Relaxed structures from a DFT study of randomly placed H atoms on N sites in ZrN (Fm-3m); 2.9 per 100 lattice sites, or 6% of the N sites

They can include metastable forms, forms that only their symmetry keeps from distorting, and reference structures, such as a clean host or a free molecule. Many lattices were held, and may come from another functional. Learned potentials proposed many of the starting structures, and made any amorphous part.

A periodic cell (6 H, 98 N and 104 Zr atoms), relaxed in PBEsol with the lattice free:
208
Lattice="6.8345 -9.1113 6.8303 -11.3844 -6.824 0.0063 4.5663 -6.8342 -11.3948" pbc="T T T"
Zr -2.272 -11.38 -9.169
N -4.538 -15.936 -9.12
N -2.27 -13.668 -9.115
Zr -4.536 -13.638 -9.1
Zr -0.001 -13.644 -9.099
N -4.547 -11.378 -9.111
N 0.014 -11.379 -9.123
Zr 2.285 -11.385 -9.121
N -2.263 -9.097 -9.108
Zr -0.002 -9.116 -9.106
N 2.286 -9.112 -9.114
Zr 4.566 -9.116 -9.114
Zr 2.293 -6.838 -9.113
N 4.575 -6.835 -9.106
N 0.008 -18.22 -6.859
Zr 0.022 -15.937 -6.866
N 2.301 -15.932 -6.85
N 6.843 -11.383 -6.853
Zr 2.285 -4.557 -6.875
Zr -2.251 -18.21 -6.829
Zr -4.536 -15.931 -6.838
N -2.268 -15.946 -6.837
N -4.548 -13.667 -6.83
Zr -2.253 -13.713 -6.834
N 0.024 -13.669 -6.843
Zr 2.27 -13.678 -6.833
N 4.559 -13.672 -6.83
Zr 6.845 -13.66 -6.845
N -6.827 -11.382 -6.833
Zr -4.599 -11.392 -6.847
H -2.266 -11.381 -6.837
Zr 0.057 -11.395 -6.844
N 2.296 -11.387 -6.836
Zr 4.569 -11.39 -6.844
N -4.549 -9.104 -6.832
Zr -2.257 -9.056 -6.84
N 0.021 -9.098 -6.836
Zr 2.282 -9.098 -6.843
N 4.56 -9.107 -6.831
Zr 0.018 -6.826 -6.823
N 2.286 -6.839 -6.844
Zr 4.558 -6.831 -6.836
N 0.009 -20.504 -4.562
Zr -0.035 -18.26 -4.553
N -2.275 -18.219 -4.554
H 2.284 -18.214 -4.571
N 6.862 -18.217 -4.563
N -4.55 -15.938 -4.552
Zr -2.309 -15.923 -4.557
H 0.014 -15.942 -4.562
Zr 2.336 -15.895 -4.558
N 4.581 -15.937 -4.56
Zr 6.841 -15.942 -4.557
N 9.112 -15.942 -4.564
Zr 11.395 -15.938 -4.56
Zr -4.537 -13.653 -4.553
N -2.281 -13.658 -4.553
N 2.294 -13.653 -4.569
Zr 4.562 -13.671 -4.554
N 6.848 -13.669 -4.562
Zr 9.129 -13.665 -4.566
Zr -0.005 -13.6 -4.56
N -4.544 -11.374 -4.551
Zr 2.281 -11.393 -4.552
N 4.572 -11.39 -4.555
Zr 6.855 -11.394 -4.566
N -6.813 -9.092 -4.562
N -2.278 -9.098 -4.551
Zr -0.005 -9.105 -4.562
N 2.289 -9.125 -4.559
Zr 4.565 -9.1 -4.554
N -0.007 -6.851 -4.557
Zr 2.279 -6.877 -4.552
N -4.537 -6.839 -4.553
Zr -2.272 -6.829 -4.558
N 4.578 -6.841 -4.57
H 2.278 -4.556 -4.561
Zr 2.296 -20.538 -4.549
Zr 4.623 -18.225 -4.55
Zr -6.778 -11.382 -4.538
Zr -2.264 -11.394 -4.514
N 0.01 -11.367 -4.547
Zr -4.548 -9.102 -4.549
Zr -0.046 -4.557 -4.549
Zr 0.028 -20.483 -2.29
Zr -2.252 -18.204 -2.282
N 0.009 -18.219 -2.263
Zr -4.554 -15.926 -2.262
N -2.274 -15.937 -2.27
N 2.301 -15.947 -2.274
Zr 4.546 -15.949 -2.287
N 6.834 -15.948 -2.272
N -4.534 -13.66 -2.29
Zr -2.256 -13.669 -2.296
N 0 -13.659 -2.283
Zr 2.275 -13.674 -2.341
N 4.563 -13.666 -2.287
Zr 6.838 -13.663 -2.281
N 9.123 -13.664 -2.293
N -6.824 -11.377 -2.277
Zr -4.566 -11.395 -2.26
N -2.271 -11.384 -2.269
Zr 0.023 -11.405 -2.275
N 2.29 -11.377 -2.287
Zr 4.558 -11.387 -2.27
N 6.842 -11.383 -2.278
N -9.102 -9.098 -2.264
Zr -6.835 -9.124 -2.288
N -4.554 -9.11 -2.28
Zr -2.272 -9.1 -2.281
N 0.014 -9.111 -2.282
Zr 2.293 -9.097 -2.267
N 4.559 -9.116 -2.296
N -6.833 -6.829 -2.276
Zr -4.553 -6.829 -2.286
N -2.268 -6.826 -2.28
Zr 0.018 -6.819 -2.297
N 2.273 -6.84 -2.28
Zr 4.549 -6.825 -2.34
Zr -2.267 -4.556 -2.276
N 0.002 -4.554 -2.269
Zr 0.018 -2.291 -2.294
Zr 2.29 -18.219 -2.234
Zr 0.028 -15.932 -2.24
Zr 2.29 -4.565 -2.224
N -2.271 -18.21 -0.009
Zr 0.004 -18.218 -0.007
Zr 2.279 -15.988 -0.009
N -4.534 -15.946 0.005
Zr -2.269 -15.945 -0.006
N -0.001 -15.949 0.003
N 4.571 -15.932 -0.006
Zr -4.515 -13.651 -0.003
N -2.27 -13.663 -0.003
Zr -0.023 -13.655 -0.002
H 2.271 -13.66 -0.008
Zr 4.628 -13.664 -0.011
N 6.847 -13.664 -0.011
N -4.537 -11.372 0.009
Zr -2.274 -11.378 -0.002
N -0.007 -11.373 -0.002
N 4.568 -11.394 -0.003
Zr 6.844 -11.39 0.009
Zr -6.824 -11.342 -0.009
Zr 2.282 -11.338 -0.001
Zr 4.562 -9.162 -0.006
Zr -9.111 -9.116 -0.009
N -6.83 -9.095 0.005
Zr -4.549 -9.119 -0.006
N -2.269 -9.104 0.007
Zr 0.009 -9.117 0
N 2.278 -9.106 0.002
N -9.106 -6.838 0.008
Zr -6.824 -6.814 0.012
N -4.542 -6.836 0.004
Zr -2.277 -6.828 0.001
N -0.009 -6.834 -0.004
Zr 2.229 -6.827 -0.009
H 4.556 -6.828 -0.006
N -6.824 -4.56 -0.011
Zr -4.557 -4.552 0.016
N -2.275 -4.554 -0.003
Zr 0.009 -4.55 -0.005
N 2.276 -4.546 0.011
Zr -2.274 -2.278 0.006
N -0.006 -2.267 -0.003
Zr -2.268 -18.172 2.291
Zr -4.562 -15.934 2.268
N -2.272 -15.926 2.269
Zr 0.022 -15.935 2.277
N -4.539 -13.669 2.293
Zr -2.268 -13.653 2.29
N -0.003 -13.669 2.292
Zr 2.279 -13.666 2.318
N 4.556 -13.664 2.278
N -6.834 -11.366 2.292
Zr -4.564 -11.399 2.281
N -2.272 -11.388 2.273
Zr 0.019 -11.396 2.278
N 2.294 -11.373 2.283
Zr 4.565 -11.388 2.264
N 6.826 -11.371 2.273
Zr -6.827 -9.102 2.292
N -4.553 -9.102 2.279
Zr -2.274 -9.108 2.288
N 0.009 -9.108 2.281
Zr 2.288 -9.105 2.266
N 4.553 -9.119 2.286
N -2.276 -6.83 2.289
Zr 0.013 -6.823 2.283
N 2.277 -6.843 2.281
Zr 4.555 -6.829 2.316
N 0.007 -4.552 2.272
Zr 2.287 -4.573 2.277
Zr -0.001 -13.645 4.55
Zr -2.278 -11.376 4.531
N 0.007 -11.378 4.548
Zr 2.272 -11.388 4.545
N 2.278 -9.109 4.547
N -4.544 -15.938 4.551
Zr -2.271 -15.94 4.552
N -2.272 -13.67 4.558
N 2.28 -13.663 4.566
Zr -4.543 -13.644 4.561
N 4.563 -11.391 4.551
Zr -0.01 -9.118 4.56
Zr 4.567 -9.113 4.551
N 4.561 -6.828 4.566

A periodic cell (6 H, 98 N and 104 Zr atoms), relaxed in PBEsol with the lattice free:
208
Lattice="-11.3772 0.0001 -6.8195 -4.5655 9.1134 9.117 4.5656 9.1138 -9.1173" pbc="T T T"
N -6.817 9.114 -13.658
Zr -4.59 9.115 -13.671
N -6.815 6.843 -11.389
Zr -4.525 6.827 -11.386
N -9.082 9.105 -11.365
Zr -6.82 9.111 -11.383
N -4.552 9.113 -11.373
Zr -2.26 9.116 -11.35
N 0.024 9.112 -11.378
N -6.81 11.392 -11.388
Zr -4.537 11.392 -11.38
Zr -9.103 11.399 -11.329
Zr -6.814 11.402 -9.157
Zr -9.146 4.562 -9.102
H -6.822 4.56 -9.11
N -9.101 6.845 -9.098
N -4.537 6.845 -9.114
Zr -2.27 6.838 -9.115
Zr -6.818 6.881 -9.1
Zr -9.095 9.106 -9.095
N -6.824 9.11 -9.114
Zr -4.555 9.111 -9.102
N -2.268 9.113 -9.101
Zr 0.027 9.125 -9.106
N 2.304 9.107 -9.123
N -9.103 11.378 -9.102
N -4.525 11.384 -9.111
Zr -2.26 11.391 -9.117
Zr -9.091 13.611 -9.088
N -6.818 13.679 -9.118
Zr -6.831 13.723 -6.875
N -11.364 2.275 -6.824
Zr -9.088 2.275 -6.822
N -6.829 2.274 -6.825
Zr -6.816 4.548 -6.775
N -9.11 4.556 -6.822
N -4.529 4.558 -6.827
Zr -2.274 4.55 -6.824
Zr -9.09 6.834 -6.828
N -6.822 6.831 -6.817
Zr -4.556 6.832 -6.833
N -2.272 6.83 -6.831
Zr 0.011 6.847 -6.825
N 2.289 6.825 -6.834
Zr -11.371 9.111 -6.818
N -9.11 9.111 -6.829
Zr -6.827 9.061 -6.826
N -4.531 9.108 -6.833
Zr -2.263 9.111 -6.822
N -0.001 9.106 -6.838
Zr 2.277 9.074 -6.834
Zr -9.132 11.407 -6.81
H -6.826 11.401 -6.824
Zr -4.529 11.403 -6.818
N -2.273 11.391 -6.833
Zr -0.019 11.389 -6.834
H 2.275 11.393 -6.845
Zr -11.357 13.676 -6.836
N -9.113 13.674 -6.824
N -4.533 13.68 -6.835
Zr -2.275 13.676 -6.835
Zr -9.082 15.941 -6.754
N -11.379 15.952 -6.812
N -6.823 15.958 -6.831
Zr -6.817 2.333 -4.553
Zr -4.55 4.544 -4.562
Zr -9.11 4.552 -4.554
N -2.263 4.556 -4.551
Zr 0.026 4.558 -4.559
N -4.547 6.837 -4.551
Zr -2.267 6.838 -4.551
N 0.001 6.838 -4.552
Zr -6.819 6.85 -4.55
Zr -9.087 9.128 -4.556
Zr -4.562 9.133 -4.561
N -2.274 9.113 -4.554
Zr 0.023 9.119 -4.57
Zr -9.124 13.663 -4.554
H -6.829 13.709 -4.556
Zr -4.537 13.662 -4.556
N -2.269 13.671 -4.553
Zr 0.034 13.67 -4.558
N -4.533 15.947 -4.551
Zr -11.325 2.283 -4.549
N -9.098 2.281 -4.544
N -4.546 2.283 -4.544
N -11.377 4.558 -4.528
N -6.833 4.569 -4.54
Zr -11.382 6.823 -4.539
N -9.102 6.84 -4.548
Zr 2.275 6.833 -4.549
N -11.375 9.105 -4.532
N -6.828 9.096 -4.536
Zr -6.826 11.334 -4.5
Zr -11.37 11.39 -4.534
N -9.12 11.383 -4.534
N -4.531 11.385 -4.541
Zr -2.281 11.389 -4.55
N -0.016 11.395 -4.546
N -11.373 13.678 -4.546
N -9.112 15.948 -4.53
Zr -11.369 15.957 -4.546
Zr -6.823 15.96 -4.545
N -6.835 2.285 -2.27
Zr -4.561 2.269 -2.271
N -2.274 2.282 -2.284
Zr 0.01 2.268 -2.269
Zr -6.813 4.548 -2.262
N -13.659 4.559 -2.256
Zr -11.405 4.559 -2.26
N -9.109 4.554 -2.263
N -4.542 4.554 -2.277
Zr -2.286 4.564 -2.264
N -0.007 4.553 -2.278
N -11.374 6.839 -2.271
Zr -9.111 6.83 -2.269
N -6.837 6.832 -2.272
Zr -4.554 6.836 -2.268
N -2.269 6.837 -2.272
Zr 0.01 6.832 -2.282
Zr -11.397 9.117 -2.263
N -9.109 9.118 -2.268
Zr -6.82 9.116 -2.271
N -4.549 9.119 -2.275
Zr -2.283 9.111 -2.277
N 0 9.118 -2.282
N -11.378 11.381 -2.264
Zr -9.101 11.406 -2.277
N -6.831 11.382 -2.253
Zr -4.566 11.399 -2.288
N -2.276 11.389 -2.272
Zr 0.009 11.405 -2.285
Zr -11.383 13.667 -2.301
N -9.109 13.672 -2.271
N -4.542 13.673 -2.265
Zr -2.279 13.667 -2.275
N -0.006 13.668 -2.282
N -2.283 15.946 -2.278
Zr -0.03 15.948 -2.276
N -6.826 15.955 -2.261
Zr -4.574 15.951 -2.292
Zr -6.831 13.677 -2.228
N -4.571 2.281 -0.005
Zr -2.288 2.278 -0.039
Zr -9.129 4.546 0.028
Zr -4.534 4.546 0.016
N -6.834 4.557 0.002
N -2.265 4.565 -0.004
Zr -0.004 4.551 0.007
H -13.67 6.84 0.01
Zr -11.331 6.826 0.014
N -9.097 6.836 0.017
Zr -6.825 6.834 0.01
N -4.566 6.831 0.012
Zr -2.289 6.829 -0.004
N -0.003 6.833 0.001
N -11.38 9.111 0.007
Zr -9.113 9.122 0.02
N -6.83 9.109 0.004
Zr -4.543 9.115 0.007
N -2.268 9.108 0.002
Zr -13.666 9.162 0.023
Zr -11.379 11.334 0.017
N -13.663 11.395 0.014
N -9.102 11.386 0.007
Zr -6.83 11.389 0.01
N -4.554 11.39 -0.004
Zr -2.29 11.392 0.007
N 0.001 11.393 0
Zr -9.065 13.672 0.011
N -6.83 13.671 0.011
Zr -4.545 13.665 -0.002
N -2.267 13.677 0.008
N -4.554 15.948 0.003
Zr -2.278 15.958 0.002
Zr -11.393 9.113 2.232
N -4.576 4.562 2.291
Zr -2.287 4.602 2.273
Zr -9.143 6.824 2.309
N -6.841 6.84 2.284
Zr -4.545 6.825 2.287
N -2.272 6.843 2.276
Zr -15.936 9.115 2.294
N -13.675 9.12 2.295
N -9.103 9.111 2.283
Zr -6.836 9.116 2.289
N -4.569 9.108 2.287
Zr -2.295 9.13 2.282
Zr -9.129 11.398 2.293
N -6.84 11.393 2.28
Zr -4.545 11.391 2.288
N -2.264 11.392 2.279
N -4.566 13.679 2.28
Zr -2.291 13.658 2.29
Zr -2.283 6.828 4.513
Zr -6.839 6.837 4.563
N -4.574 6.832 4.552
H -11.395 9.076 4.57
Zr -9.075 9.115 4.563
N -6.827 9.112 4.572
Zr -4.54 9.105 4.563
N -2.283 9.121 4.553
Zr -6.847 11.39 4.553
N -4.564 11.39 4.569
Zr -2.283 11.394 4.554
N -2.28 13.67 4.555
Zr -6.845 9.111 6.848
N -4.576 9.119 6.837

A periodic cell (6 H, 98 N and 104 Zr atoms), relaxed in PBEsol with the lattice free:
208
Lattice="-0.0012 -9.1046 9.1052 -4.5629 9.1236 9.1249 -13.6597 -2.2746 -2.2729" pbc="T T T"
N -13.662 -2.268 0.004
Zr -11.377 -2.277 0.002
N -9.106 -2.27 0.001
Zr -6.837 -2.284 0.011
N -11.387 -0.001 0.006
N -6.832 -0.006 0.009
Zr -4.552 0.007 0.008
N -2.271 -0.002 0.015
Zr -4.555 -2.276 2.247
Zr -11.387 -4.555 2.286
N -9.114 -4.557 2.28
N -13.655 -4.537 2.274
Zr -6.825 -4.537 2.278
Zr -13.676 -2.277 2.29
N -11.385 -2.272 2.282
Zr -9.095 -2.277 2.275
N -6.834 -2.261 2.279
N -2.274 -2.279 2.268
Zr -0.011 -2.274 2.29
N -13.658 0 2.281
Zr -11.385 0.008 2.287
N -9.113 0.009 2.28
Zr -6.82 0.011 2.303
N -4.555 0.01 2.265
Zr -2.297 0.001 2.304
Zr -13.67 2.287 2.301
N -6.836 2.266 2.288
N -6.842 -4.558 4.544
N -2.278 -4.551 4.547
H -13.667 -6.819 4.55
Zr -11.345 -6.826 4.555
N -9.095 -6.831 4.556
Zr -6.819 -6.817 4.561
Zr -4.552 -4.607 4.553
Zr -13.668 -4.506 4.559
N -11.378 -4.538 4.556
Zr -9.109 -4.548 4.565
N -13.663 -2.257 4.569
Zr -11.393 -2.276 4.562
N -9.114 -2.265 4.559
Zr -6.871 -2.277 4.566
Zr -2.227 -2.279 4.566
H -4.564 -2.23 4.551
Zr -13.672 0.024 4.567
N -11.386 0 4.564
Zr -9.102 0.008 4.56
N -6.843 0.009 4.569
Zr -4.557 0.012 4.558
N -2.274 0.001 4.557
H -4.558 2.245 4.561
Zr -15.944 2.278 4.56
N -13.667 2.289 4.563
Zr -11.4 2.282 4.565
N -9.115 2.289 4.563
Zr -6.876 2.293 4.557
Zr -2.241 2.29 4.559
N -15.949 4.572 4.575
Zr -13.665 4.558 4.57
N -11.379 4.565 4.573
N -6.844 4.564 4.573
Zr -13.658 -11.364 6.819
N -13.665 -9.108 6.837
Zr -11.387 -9.095 6.829
N -9.104 -9.099 6.83
N -11.378 -6.828 6.838
Zr -9.116 -6.814 6.844
N -6.835 -6.835 6.827
Zr -4.545 -6.822 6.826
N -2.28 -6.818 6.848
Zr -11.39 -4.556 6.828
N -4.555 -4.564 6.846
N -13.67 -4.532 6.848
N -9.115 -4.546 6.832
Zr -6.822 -4.544 6.774
Zr -2.343 -4.546 6.818
Zr -13.659 -2.271 6.841
N -11.379 -2.27 6.833
N -6.838 -2.259 6.829
N -2.292 -2.263 6.839
Zr -15.934 0.015 6.836
N -13.669 0.004 6.849
Zr -11.4 0.014 6.845
N -9.112 0.009 6.847
Zr -6.817 0.004 6.825
Zr -2.293 0.002 6.814
N -15.948 2.292 6.848
Zr -13.662 2.287 6.833
N -11.381 2.291 6.844
Zr -9.11 2.285 6.84
N -6.845 2.287 6.848
N -2.282 2.277 6.845
N -13.671 4.566 6.846
N -9.112 4.565 6.845
Zr -6.824 4.563 6.828
Zr -13.656 -6.824 6.878
Zr -9.099 -2.277 6.854
Zr -4.56 -2.28 6.896
N -4.552 0.008 6.856
Zr -4.561 2.294 6.878
Zr -15.932 4.569 6.851
Zr -11.404 4.57 6.852
N -4.555 4.583 6.852
N -15.948 6.85 6.852
N -11.386 6.849 6.852
N -6.838 6.836 6.866
Zr -13.667 -9.093 9.104
Zr -9.113 -9.093 9.107
Zr -6.834 -6.869 9.111
N -13.67 -6.817 9.126
Zr -11.382 -6.823 9.104
N -9.116 -6.827 9.112
N -4.545 -6.835 9.101
Zr -2.275 -6.818 9.104
Zr -13.66 -4.548 9.11
N -11.386 -4.542 9.116
Zr -9.141 -4.54 9.118
H -6.837 -4.541 9.114
Zr -4.518 -4.537 9.125
N -2.285 -4.548 9.115
Zr -15.95 -2.255 9.124
N -13.667 -2.265 9.117
Zr -11.384 -2.263 9.113
N -9.127 -2.262 9.112
N -4.542 -2.255 9.112
Zr -2.277 -2.271 9.099
Zr -6.84 -2.226 9.061
N -15.951 0.02 9.121
Zr -13.668 0.017 9.126
N -11.382 0.02 9.117
Zr -9.099 -0.01 9.135
N -6.84 0.021 9.102
Zr -4.575 -0.004 9.124
N -2.287 0.008 9.105
Zr -15.935 2.293 9.134
N -13.666 2.291 9.117
Zr -11.399 2.296 9.121
N -9.12 2.285 9.123
Zr -6.838 2.281 9.12
N -4.552 2.283 9.131
N -15.95 4.572 9.13
Zr -13.664 4.57 9.126
N -11.387 4.57 9.131
Zr -9.117 4.574 9.134
N -6.839 4.559 9.119
Zr -4.563 4.564 9.107
Zr -6.838 6.843 9.124
N -9.122 6.853 9.115
N -4.553 6.851 9.124
Zr -4.568 -6.805 11.338
N -11.383 -6.82 11.389
Zr -9.089 -6.806 11.382
N -2.28 -6.826 11.375
Zr -15.947 -4.551 11.398
Zr -6.826 -4.604 11.44
Zr -2.302 -4.555 11.402
N -13.664 -4.537 11.391
Zr -11.381 -4.542 11.396
N -9.121 -4.549 11.398
N -4.544 -4.537 11.39
N -15.943 -2.263 11.403
Zr -13.667 -2.252 11.4
N -11.389 -2.266 11.399
Zr -9.137 -2.266 11.399
H -6.839 -2.26 11.387
Zr -4.539 -2.273 11.394
N -2.285 -2.266 11.386
Zr -15.953 0.026 11.405
N -13.663 0.017 11.4
Zr -11.375 0.008 11.39
N -9.125 0.024 11.388
N -4.545 0.016 11.386
Zr -6.839 0.06 11.362
N -15.942 2.3 11.399
Zr -13.679 2.289 11.399
N -11.393 2.296 11.404
Zr -9.104 2.282 11.41
N -6.835 2.312 11.386
Zr -4.574 2.273 11.424
N -9.119 4.551 11.394
Zr -6.851 4.575 11.419
N -4.56 4.565 11.387
Zr -4.564 4.568 13.633
Zr -9.1 -4.525 13.653
Zr -4.568 -4.473 13.661
N -2.282 -4.539 13.666
N -13.659 -2.269 13.674
Zr -11.377 -2.266 13.676
N -9.129 -2.268 13.682
Zr -6.84 -2.304 13.727
N -4.546 -2.255 13.674
Zr -15.95 -2.247 13.681
N -15.942 0.019 13.681
Zr -13.69 0.014 13.679
N -11.397 0.021 13.673
Zr -9.142 0.005 13.665
H -6.841 0.014 13.67
Zr -4.527 0.019 13.67
N -9.124 2.289 13.685
N -4.555 2.288 13.667
Zr -6.833 2.353 13.687
Zr -9.108 -2.254 15.929
Zr -4.571 -2.265 15.93
Zr -4.564 2.24 15.938
Zr -13.671 -2.256 15.952
Zr -11.385 0.019 15.951
N -9.124 0.022 15.961
Zr -6.844 0.031 15.994
N -4.557 0.002 15.956
